Relaxed structures: Fm-3m NbN(100) on Pnma LaAsTe(001)

10 cells of NbN(100) on 3 of LaAsTe(001), with [001] along [1-10]; the film is strained by +5.0% and −2.6% in the plane and −0.1% along its normal. The learned potential PET-MAD placed the film on the substrate, for up to three pairs of terminations. DFT then relaxed up to 6 Å on each side of the interface, with the rest of the substrate held and the rest of the film rigid, and the same atoms of each slab alone.

The interface (30 As, 30 La, 60 N, 60 Nb and 30 Te atoms), relaxed in r2SCAN+rVV10:
210
Lattice="4.1834 7.8981 0 -8.3667 7.8981 0 0 0 51.2" pbc="T T F"
Te -3.135 3.256 6.699
Te 1.048 3.256 6.699
Te -3.135 11.154 6.699
La -5.221 5.448 7.286
La -1.038 5.448 7.286
La -5.221 13.346 7.286
As -5.231 8.497 7.92
As -1.048 8.497 7.92
As 3.136 8.497 7.92
As -7.319 7.234 8.833
As -3.136 7.234 8.833
As 1.047 7.234 8.833
La 1.046 2.127 9.983
La -3.137 10.025 9.983
La 1.046 10.025 9.983
Te -1.045 4.531 10.229
Te -5.228 12.429 10.229
Te -1.045 12.429 10.229
La -3.138 6.134 12.046
La 1.046 6.134 12.046
La -3.137 14.032 12.046
Te -5.229 8.627 12.099
Te -1.046 8.627 12.099
Te 3.138 8.627 12.099
As -3.138 3.251 13.261
As 1.046 3.251 13.261
As -3.138 11.149 13.261
As -1.046 4.647 14.06
As -5.229 12.545 14.06
As -1.046 12.545 14.06
Te -7.321 7.169 15.222
Te -3.138 7.169 15.222
Te 1.046 7.169 15.222
La -1.046 1.764 15.275
La -5.229 9.662 15.275
La -1.046 9.662 15.275
La -5.229 5.713 17.226
La -1.046 5.713 17.226
La -5.229 13.611 17.226
Te -3.138 3.22 17.279
Te 1.046 3.22 17.279
Te -3.138 11.118 17.279
As -5.229 8.596 18.441
As -1.046 8.596 18.441
As 3.138 8.596 18.441
As -7.321 7.2 19.24
As -3.138 7.2 19.24
As 1.046 7.2 19.24
Te -1.046 4.678 20.402
Te -5.229 12.576 20.402
Te -1.046 12.576 20.402
La 1.046 2.185 20.455
La -3.137 10.083 20.455
La 1.046 10.083 20.455
La -3.138 6.134 22.406
La 1.046 6.134 22.406
La -3.137 14.032 22.406
Te -5.229 8.627 22.459
Te -1.046 8.627 22.459
Te 3.138 8.627 22.459
As -3.138 3.251 23.621
As 1.046 3.251 23.621
As -3.138 11.149 23.621
As -1.046 4.647 24.42
As -5.229 12.545 24.42
As -1.046 12.545 24.42
La -1.046 1.764 25.636
Te -7.321 7.169 25.582
Te -3.138 7.169 25.582
Te 1.046 7.169 25.582
La -5.229 9.662 25.636
La -1.046 9.662 25.636
Te 1.054 3.35 27.509
Te -3.153 11.208 27.51
Te -3.129 3.286 27.561
La -5.231 5.709 27.578
La -1.057 5.749 27.606
La -5.217 13.656 27.634
As -5.241 8.483 28.806
As -1.035 8.485 28.847
As 3.139 8.532 28.853
As -7.292 7.21 29.717
As 1.043 7.288 29.749
As -3.189 7.163 29.753
La 1.03 2.265 30.425
La -3.08 10.064 30.501
La 0.98 10.215 30.657
Te -1.145 12.512 30.737
Te -1.049 4.718 30.781
Te -5.134 12.49 30.893
N -2.384 9.63 33.047
N 0.055 0.189 33.101
N -5.376 8.814 33.173
N 0.609 10.367 33.245
N 1.311 7.184 33.327
N -1.687 6.579 33.37
Nb -1.388 11.543 33.42
N -0.678 3.142 33.455
Nb -2.418 4.535 33.49
Nb 0.126 5.231 33.526
Nb 3.228 6.174 33.523
Nb -6.555 6.952 33.502
Nb -3.484 7.815 33.467
Nb -0.54 8.362 33.509
Nb -4.326 10.834 33.531
N -4.538 5.806 33.624
Nb 2.459 9.075 33.55
N -3.253 12.839 33.595
N 2.121 4.04 33.708
Nb -7.202 9.905 33.659
Nb -2.471 9.729 35.383
Nb -1.459 6.55 35.545
Nb 1.137 7.226 35.548
Nb -8.291 7.99 35.475
Nb -5.322 8.967 35.481
Nb 0.631 10.518 35.476
Nb -0.944 3.31 35.606
N -2.687 4.683 35.65
N 3.172 6.044 35.617
N -6.354 7.021 35.593
N -3.459 7.714 35.553
N -0.579 8.624 35.588
N 2.353 9.146 35.615
N -1.339 11.571 35.596
N 0.999 2.109 35.702
N 0.332 5.159 35.692
Nb -4.643 5.677 35.658
N -4.202 10.926 35.681
Nb -3.132 12.91 35.73
Nb -6.142 11.806 35.767
N 0.09 0.251 37.707
N -1.729 6.413 37.744
N -5.326 8.682 37.703
N -2.387 9.692 37.688
N 0.529 10.274 37.743
Nb -2.825 4.421 37.837
Nb 0.173 5.494 37.841
N -4.561 5.84 37.843
Nb -6.555 6.818 37.836
N 1.401 7.216 37.759
Nb -0.575 8.353 37.847
Nb -1.208 11.63 37.837
Nb -4.964 14.003 37.834
N -0.759 3.327 37.858
N 2.13 4.222 37.896
Nb -3.377 7.753 37.888
Nb 2.372 9.114 37.895
Nb -7.028 10.02 37.877
Nb -4.397 10.684 37.901
N -3.227 12.611 37.885
Nb 0.061 0.222 39.99
N 1.106 2.197 39.99
Nb -0.776 3.381 39.99
Nb 2.152 4.171 39.99
N -2.659 4.566 39.99
N 0.27 5.356 39.99
Nb -4.541 5.751 39.99
N 3.198 6.146 39.99
Nb -1.613 6.541 39.99
N -6.424 6.936 39.99
Nb 1.316 7.331 39.99
N -3.495 7.726 39.99
N -0.567 8.515 39.99
Nb -5.378 8.91 39.99
N 2.361 9.305 39.99
Nb -2.449 9.7 39.99
Nb 0.479 10.49 39.99
N -4.332 10.885 39.99
N -1.404 11.675 39.99
Nb -3.286 12.859 39.99
N 0.062 0.228 42.147
N -0.775 3.387 42.147
N 2.154 4.177 42.147
N -4.54 5.757 42.147
N -1.611 6.546 42.147
N 1.317 7.336 42.147
N -5.376 8.916 42.147
N -2.448 9.706 42.147
N 0.481 10.495 42.147
N -3.285 12.865 42.147
Nb 1.108 2.202 42.317
Nb -2.657 4.571 42.317
Nb 0.271 5.361 42.317
Nb 3.2 6.151 42.317
Nb -6.422 6.941 42.317
Nb -3.494 7.731 42.317
Nb -0.565 8.52 42.317
Nb 2.363 9.31 42.317
Nb -4.33 10.89 42.317
Nb -1.402 11.68 42.317
Nb 0.07 0.226 44.241
Nb -0.767 3.385 44.241
Nb 2.162 4.175 44.241
Nb -4.532 5.754 44.241
Nb -1.603 6.544 44.241
Nb 1.325 7.334 44.241
Nb -5.368 8.914 44.241
Nb -2.44 9.703 44.241
Nb 0.488 10.493 44.241
Nb -3.277 12.863 44.241
N 1.117 2.2 44.502
N -2.648 4.57 44.502
N 0.281 5.359 44.502
N 3.209 6.149 44.502
N -6.413 6.939 44.502
N -3.484 7.729 44.502
N -0.556 8.519 44.502
N 2.372 9.309 44.502
N -4.321 10.888 44.502
N -1.393 11.678 44.502

The strained slab of Fm-3m NbN(100) alone (60 N and 60 Nb atoms), relaxed in r2SCAN+rVV10:
120
Lattice="4.1834 7.8981 0 -8.3667 7.8981 0 0 0 25.6" pbc="T T F"
N -0.788 3.211 7.226
N -4.552 5.585 7.214
N -1.571 6.351 7.193
N 1.303 7.16 7.225
N -8.321 7.907 7.192
N -2.46 9.534 7.214
N 0.521 10.3 7.193
N -6.229 11.856 7.192
N -5.349 8.711 7.278
N -3.257 12.66 7.279
Nb 1.056 2.01 7.526
Nb -2.668 4.435 7.51
Nb 0.313 5.192 7.511
Nb 3.147 5.959 7.526
Nb -6.436 6.807 7.517
Nb -3.437 7.497 7.503
Nb -0.576 8.384 7.51
Nb 2.404 9.141 7.511
Nb -4.344 10.756 7.517
Nb -1.345 11.445 7.503
Nb -0.765 3.014 9.486
Nb -4.341 5.468 9.485
Nb -1.673 6.161 9.484
Nb 1.327 6.963 9.485
N -3.487 7.545 9.547
Nb -8.119 7.874 9.505
Nb -5.485 8.591 9.54
Nb -2.249 9.417 9.485
Nb 0.419 10.11 9.484
N -1.395 11.493 9.547
Nb -6.027 11.823 9.506
Nb -3.393 12.54 9.541
N -2.616 4.118 9.573
N 0.288 4.988 9.563
N -6.332 6.52 9.553
N -0.524 8.067 9.573
N 2.379 8.937 9.563
N -7.191 9.937 9.6
N -4.24 10.469 9.553
N -5.1 13.886 9.6
N -0.785 3.329 11.686
N -4.56 5.422 11.675
N -1.587 6.367 11.696
Nb -6.262 6.758 11.738
N 1.307 7.279 11.685
N -8.251 7.818 11.709
N -5.418 8.817 11.717
N -2.468 9.371 11.675
N 0.505 10.316 11.696
Nb -4.17 10.707 11.738
N -6.159 11.767 11.709
N -3.326 12.766 11.717
Nb 0.938 1.997 11.782
Nb -2.653 4.445 11.773
Nb 0.399 5.243 11.772
Nb 3.029 5.946 11.782
Nb -3.636 7.461 11.761
Nb -0.561 8.394 11.773
Nb 2.491 9.192 11.772
Nb -1.544 11.41 11.761
Nb -0.698 3.011 13.892
N -2.581 4.195 13.892
N 0.348 4.985 13.892
Nb -4.463 5.38 13.892
Nb -1.535 6.17 13.892
N -6.346 6.565 13.892
Nb 1.393 6.96 13.892
N -3.417 7.355 13.892
N -0.489 8.145 13.892
Nb -5.3 8.539 13.892
N 2.439 8.934 13.892
Nb -2.372 9.329 13.892
N -7.183 9.724 13.892
Nb 0.557 10.119 13.892
N -4.254 10.514 13.892
N -1.326 11.304 13.892
Nb -6.137 11.699 13.892
Nb -3.208 12.489 13.892
N -5.091 13.673 13.892
Nb -4.045 15.648 13.892
N -0.697 3.016 16.05
N -4.462 5.386 16.05
N -1.533 6.176 16.05
N 1.395 6.965 16.05
N -5.298 8.545 16.05
N -2.37 9.335 16.05
N 0.558 10.125 16.05
N -6.135 11.704 16.05
N -3.207 12.494 16.05
N -4.043 15.653 16.05
Nb -2.579 4.2 16.22
Nb 0.349 4.99 16.22
Nb -6.344 6.57 16.22
Nb -3.416 7.36 16.22
Nb -0.488 8.149 16.22
Nb 2.441 8.939 16.22
Nb -7.181 9.729 16.22
Nb -4.253 10.519 16.22
Nb -1.324 11.309 16.22
Nb -5.089 13.678 16.22
Nb -0.689 3.014 18.144
Nb -4.454 5.384 18.144
Nb -1.525 6.173 18.144
Nb 1.403 6.963 18.144
Nb -5.291 8.543 18.144
Nb -2.362 9.333 18.144
Nb 0.566 10.122 18.144
Nb -6.127 11.702 18.144
Nb -3.199 12.492 18.144
Nb -4.035 15.651 18.144
N -2.57 4.199 18.405
N 0.359 4.989 18.405
N -6.335 6.568 18.405
N -3.407 7.358 18.405
N -0.478 8.148 18.405
N 2.45 8.938 18.405
N -7.171 9.728 18.405
N -4.243 10.517 18.405
N -1.315 11.307 18.405
N -5.08 13.677 18.405
